Relaxed structures from a DFT study of O2 adsorbed on Ru(0001) precovered with 1.3 PhEt per nm²

They can include metastable forms and reference structures, such as a clean host or a free molecule. Learned potentials proposed many of the starting structures, and made any amorphous part.

A slab (C16H20O2Ru100), relaxed in rev-vdW-DF2 with the first 50 atoms held:
138
Lattice="13.5531 0 0 -6.7765 11.7373 0 0 0 27.5" pbc="T T F"
Ru 0 1.565 6
Ru 2.711 1.565 6
Ru 5.421 1.565 6
Ru 8.132 1.565 6
Ru 10.842 1.565 6
Ru -1.355 3.912 6
Ru 1.355 3.912 6
Ru 4.066 3.912 6
Ru 6.777 3.912 6
Ru 9.487 3.912 6
Ru -2.711 6.26 6
Ru 0 6.26 6
Ru 2.711 6.26 6
Ru 5.421 6.26 6
Ru 8.132 6.26 6
Ru -4.066 8.607 6
Ru -1.355 8.607 6
Ru 1.355 8.607 6
Ru 4.066 8.607 6
Ru 6.776 8.607 6
Ru -5.421 10.955 6
Ru -2.711 10.955 6
Ru 0 10.955 6
Ru 2.711 10.955 6
Ru 5.421 10.955 6
Ru 1.355 0.782 8.138
Ru 4.066 0.782 8.138
Ru 6.777 0.782 8.138
Ru 9.487 0.782 8.138
Ru 12.198 0.782 8.138
Ru 0 3.13 8.138
Ru 2.711 3.13 8.138
Ru 5.421 3.13 8.138
Ru 8.132 3.13 8.138
Ru 10.843 3.13 8.138
Ru -1.355 5.477 8.138
Ru 1.355 5.477 8.138
Ru 4.066 5.477 8.138
Ru 6.777 5.477 8.138
Ru 9.487 5.477 8.138
Ru -2.711 7.825 8.138
Ru 0 7.825 8.138
Ru 2.711 7.825 8.138
Ru 5.421 7.825 8.138
Ru 8.132 7.825 8.138
Ru -4.066 10.172 8.138
Ru -1.355 10.172 8.138
Ru 1.355 10.172 8.138
Ru 4.066 10.172 8.138
Ru 6.777 10.172 8.138
Ru 5.419 1.567 10.247
Ru 4.066 8.607 10.246
Ru -0.007 1.563 10.262
Ru 2.706 1.564 10.281
Ru 8.129 1.57 10.28
Ru 10.846 1.561 10.268
Ru -1.353 3.907 10.267
Ru 1.355 3.91 10.288
Ru 4.067 3.912 10.29
Ru 6.787 3.908 10.273
Ru 9.491 3.917 10.279
Ru -2.714 6.268 10.276
Ru 0.004 6.27 10.274
Ru 2.721 6.258 10.265
Ru 5.423 6.257 10.271
Ru 8.128 6.26 10.268
Ru -4.061 8.605 10.3
Ru -1.357 8.609 10.252
Ru 1.352 8.597 10.275
Ru 6.768 8.606 10.277
Ru 5.421 10.945 10.273
Ru -5.428 10.954 10.27
Ru -2.696 10.959 10.29
Ru -0.017 10.955 10.291
Ru 2.714 10.957 10.255
Ru 1.306 0.776 12.319
Ru 9.507 0.806 12.317
Ru 12.201 0.835 12.321
Ru 2.719 3.124 12.34
Ru 10.796 3.102 12.338
Ru 8.182 3.152 12.339
Ru 4.052 5.462 12.329
Ru 6.815 5.485 12.329
Ru 9.511 5.493 12.33
Ru 8.178 7.81 12.337
Ru -4.137 10.183 12.329
Ru 1.397 10.194 12.319
Ru 6.806 10.181 12.349
Ru 4.015 0.772 12.431
Ru 6.795 0.755 12.369
Ru -0.004 3.154 12.41
Ru 5.434 3.154 12.379
Ru -1.325 5.393 12.389
Ru 1.307 5.452 12.389
Ru -2.765 7.784 12.408
Ru 0.019 7.825 12.385
Ru 2.67 7.795 12.36
Ru 5.453 7.787 12.43
Ru -1.352 10.174 12.386
Ru 4.065 10.213 12.371
O -1.37 8.56 13.618
O 0.014 4.679 13.766
C 5.356 9.427 14.394
C 5.533 0.077 14.498
C 6.687 0.939 14.523
C 4.027 2.027 14.467
C 6.492 2.37 14.481
C 5.171 2.927 14.513
C 4.25 7.23 14.473
C 2.942 7.866 14.504
C 2.881 9.305 14.473
C 4.08 10.1 14.512
C 4.179 0.599 14.599
H 6.808 5.465 14.605
C 5.479 7.984 14.573
H 6.246 10.02 14.671
H 1.315 0.756 14.759
H 3.06 2.462 14.76
H 7.335 3.006 14.78
H 4.277 6.175 14.778
H 1.935 9.781 14.769
H -3.781 10.534 14.761
H -1.098 10.782 14.838
H 7.62 0.559 14.947
H 2.11 7.312 14.945
H 7.598 7.899 14.904
H 4.046 11.111 14.925
H 5.02 3.912 14.956
C -3.608 11.471 15.342
C 6.674 7.506 15.38
C 6.803 6.006 15.58
C 1.836 0.389 15.669
H 7.755 5.759 16.072
H 5.982 5.596 16.188
H -5.615 11.403 16.151
H 1.953 1.247 16.348
H -3.132 11.137 16.284
H 6.621 7.99 16.376

A slab (C16H20O2Ru100), relaxed in rev-vdW-DF2 with the first 50 atoms held:
138
Lattice="13.5531 0 0 -6.7765 11.7373 0 0 0 27.5" pbc="T T F"
Ru 0 1.565 6
Ru 2.711 1.565 6
Ru 5.421 1.565 6
Ru 8.132 1.565 6
Ru 10.842 1.565 6
Ru -1.355 3.912 6
Ru 1.355 3.912 6
Ru 4.066 3.912 6
Ru 6.777 3.912 6
Ru 9.487 3.912 6
Ru -2.711 6.26 6
Ru 0 6.26 6
Ru 2.711 6.26 6
Ru 5.421 6.26 6
Ru 8.132 6.26 6
Ru -4.066 8.607 6
Ru -1.355 8.607 6
Ru 1.355 8.607 6
Ru 4.066 8.607 6
Ru 6.776 8.607 6
Ru -5.421 10.955 6
Ru -2.711 10.955 6
Ru 0 10.955 6
Ru 2.711 10.955 6
Ru 5.421 10.955 6
Ru 1.355 0.782 8.138
Ru 4.066 0.782 8.138
Ru 6.777 0.782 8.138
Ru 9.487 0.782 8.138
Ru 12.198 0.782 8.138
Ru 0 3.13 8.138
Ru 2.711 3.13 8.138
Ru 5.421 3.13 8.138
Ru 8.132 3.13 8.138
Ru 10.843 3.13 8.138
Ru -1.355 5.477 8.138
Ru 1.355 5.477 8.138
Ru 4.066 5.477 8.138
Ru 6.777 5.477 8.138
Ru 9.487 5.477 8.138
Ru -2.711 7.825 8.138
Ru 0 7.825 8.138
Ru 2.711 7.825 8.138
Ru 5.421 7.825 8.138
Ru 8.132 7.825 8.138
Ru -4.066 10.172 8.138
Ru -1.355 10.172 8.138
Ru 1.355 10.172 8.138
Ru 4.066 10.172 8.138
Ru 6.777 10.172 8.138
Ru 8.137 1.56 10.248
Ru 0.002 1.562 10.284
Ru 2.709 1.567 10.283
Ru 5.428 1.565 10.273
Ru 10.845 1.566 10.267
Ru -1.349 3.914 10.267
Ru 1.356 3.926 10.282
Ru 4.064 3.909 10.283
Ru 6.774 3.916 10.257
Ru 9.493 3.91 10.268
Ru -2.717 6.261 10.276
Ru 0.007 6.265 10.274
Ru 2.712 6.264 10.252
Ru 5.422 6.265 10.275
Ru 8.129 6.265 10.256
Ru -4.082 8.608 10.259
Ru -1.361 8.605 10.28
Ru 1.359 8.606 10.281
Ru 4.073 8.605 10.28
Ru 6.776 8.611 10.284
Ru -5.422 10.957 10.274
Ru -2.721 10.957 10.259
Ru 0.012 10.957 10.274
Ru 2.706 10.957 10.267
Ru 5.427 10.959 10.271
Ru 1.349 0.79 12.341
Ru 4.026 0.772 12.323
Ru 12.22 0.785 12.331
Ru 0.025 3.084 12.341
Ru 5.423 3.114 12.326
Ru 6.837 5.495 12.314
Ru 8.147 7.803 12.329
Ru -4.061 10.149 12.328
Ru -1.396 10.193 12.312
Ru 1.342 10.169 12.346
Ru 4.105 10.185 12.319
Ru 6.771 10.174 12.34
Ru 6.733 0.746 12.425
Ru 9.52 0.765 12.382
Ru 2.715 3.085 12.351
Ru 8.107 3.13 12.356
Ru 10.907 3.2 12.372
Ru 1.348 5.449 12.401
Ru 9.458 5.444 12.406
Ru 4.111 5.45 12.377
Ru -0.088 7.827 12.367
Ru 5.47 7.842 12.357
Ru -2.689 7.88 12.404
Ru 2.712 7.857 12.366
Ru -1.417 5.509 12.506
O 10.763 4.662 13.765
O -1.394 7.148 13.772
C 6.829 2.152 14.446
C 2.846 4.757 14.418
C 4.053 6.921 14.441
C 1.146 11.686 14.429
C 9.226 0.581 14.538
C 9.306 2.004 14.537
C 8.115 2.824 14.496
C 4.089 5.484 14.518
C 1.574 6.863 14.532
C 2.794 7.626 14.521
C 6.703 0.718 14.57
C 1.558 5.42 14.559
H 5.941 2.742 14.727
H 2.873 3.687 14.689
H 4.968 7.471 14.714
H 1.079 10.62 14.712
H 10.059 -0.001 14.939
H 4.588 0.635 14.944
H 10.235 2.476 14.862
H 8.167 3.822 14.939
H 4.977 4.994 14.922
H 0.66 7.37 14.853
H 0.378 3.665 14.952
H 2.789 8.63 14.954
H -1.385 10.798 14.958
H -0.495 5.193 15.169
C 5.511 0.117 15.275
C 0.475 4.701 15.339
C 5.641 0.195 16.801
C 0.786 4.661 16.842
H 1.737 4.144 17.042
H 5.723 1.239 17.138
H -0.24 11.395 17.149
H 0.86 5.679 17.253
H -2.013 11.483 17.288
H -0.01 4.133 17.387

A slab (C16H20O2Ru100), relaxed in rev-vdW-DF2 with the first 50 atoms held:
138
Lattice="13.5531 0 0 -6.7765 11.7373 0 0 0 27.5" pbc="T T F"
Ru 0 1.565 6
Ru 2.711 1.565 6
Ru 5.421 1.565 6
Ru 8.132 1.565 6
Ru 10.842 1.565 6
Ru -1.355 3.912 6
Ru 1.355 3.912 6
Ru 4.066 3.912 6
Ru 6.777 3.912 6
Ru 9.487 3.912 6
Ru -2.711 6.26 6
Ru 0 6.26 6
Ru 2.711 6.26 6
Ru 5.421 6.26 6
Ru 8.132 6.26 6
Ru -4.066 8.607 6
Ru -1.355 8.607 6
Ru 1.355 8.607 6
Ru 4.066 8.607 6
Ru 6.776 8.607 6
Ru -5.421 10.955 6
Ru -2.711 10.955 6
Ru 0 10.955 6
Ru 2.711 10.955 6
Ru 5.421 10.955 6
Ru 1.355 0.782 8.138
Ru 4.066 0.782 8.138
Ru 6.777 0.782 8.138
Ru 9.487 0.782 8.138
Ru 12.198 0.782 8.138
Ru 0 3.13 8.138
Ru 2.711 3.13 8.138
Ru 5.421 3.13 8.138
Ru 8.132 3.13 8.138
Ru 10.843 3.13 8.138
Ru -1.355 5.477 8.138
Ru 1.355 5.477 8.138
Ru 4.066 5.477 8.138
Ru 6.777 5.477 8.138
Ru 9.487 5.477 8.138
Ru -2.711 7.825 8.138
Ru 0 7.825 8.138
Ru 2.711 7.825 8.138
Ru 5.421 7.825 8.138
Ru 8.132 7.825 8.138
Ru -4.066 10.172 8.138
Ru -1.355 10.172 8.138
Ru 1.355 10.172 8.138
Ru 4.066 10.172 8.138
Ru 6.777 10.172 8.138
Ru 6.772 8.602 10.246
Ru 0.016 1.576 10.253
Ru 2.714 1.568 10.28
Ru 5.418 1.562 10.278
Ru 8.123 1.571 10.286
Ru 10.851 1.57 10.269
Ru -1.351 3.909 10.271
Ru 1.354 3.918 10.278
Ru 4.066 3.918 10.283
Ru 6.778 3.915 10.277
Ru 9.493 3.911 10.287
Ru -2.712 6.262 10.264
Ru 0.004 6.258 10.283
Ru 2.712 6.263 10.27
Ru 5.427 6.265 10.277
Ru 8.128 6.257 10.271
Ru -4.061 8.607 10.256
Ru -1.35 8.602 10.275
Ru 1.355 8.604 10.275
Ru 4.071 8.609 10.288
Ru -5.423 10.954 10.268
Ru -2.709 10.963 10.285
Ru -0.004 10.962 10.255
Ru 2.702 10.953 10.277
Ru 5.427 10.951 10.268
Ru 1.37 0.81 12.322
Ru 0.02 3.145 12.332
Ru 2.716 3.127 12.337
Ru 5.404 3.167 12.333
Ru 8.148 3.172 12.33
Ru 10.836 3.16 12.336
Ru -1.359 5.484 12.338
Ru 1.357 5.482 12.342
Ru 4.031 5.463 12.332
Ru 9.523 5.451 12.329
Ru -2.695 7.778 12.316
Ru 0.001 7.769 12.342
Ru 2.695 7.799 12.332
Ru -4.077 10.174 12.32
Ru 4.016 0.794 12.362
Ru 6.783 0.83 12.43
Ru 9.533 0.774 12.351
Ru 12.221 0.805 12.357
Ru 6.783 5.436 12.357
Ru 5.387 7.798 12.407
Ru 8.175 7.802 12.373
Ru -1.403 10.147 12.374
Ru 1.331 10.158 12.378
Ru 4.018 10.231 12.371
Ru 6.792 10.176 12.353
O 3.687 11.619 14.048
O 11.71 0.633 14.265
C 6.787 7.054 14.409
C -1.536 11.665 14.412
C 8.048 7.759 14.516
C 5.56 9.187 14.509
C 8.037 9.195 14.461
C -0.094 9.646 14.492
C 6.796 9.931 14.507
C -1.407 10.227 14.521
C 1.083 10.471 14.524
C 7.681 0.178 14.561
C 6.394 0.793 14.589
C 5.519 7.747 14.558
H 4.257 0.358 14.675
H 6.798 5.982 14.678
H -4.601 9.73 14.75
H 5.373 2.683 14.798
H 0.004 8.588 14.771
H 4.666 9.721 14.841
H 8.528 0.774 14.904
H 4.297 6.018 14.941
H 8.916 7.235 14.922
H -2.235 9.64 14.923
H 6.785 10.943 14.916
H 3.434 7.556 15.03
H 1.991 10.065 14.977
H 7.12 2.741 15.106
C 6.216 2.13 15.273
C 4.39 7.064 15.297
C 5.942 1.983 16.775
C 4.592 7.086 16.817
H 5.023 1.406 16.958
H 5.523 6.571 17.098
H 5.821 2.969 17.246
H 4.651 8.119 17.192
H 6.774 1.464 17.274
H 3.758 6.583 17.328
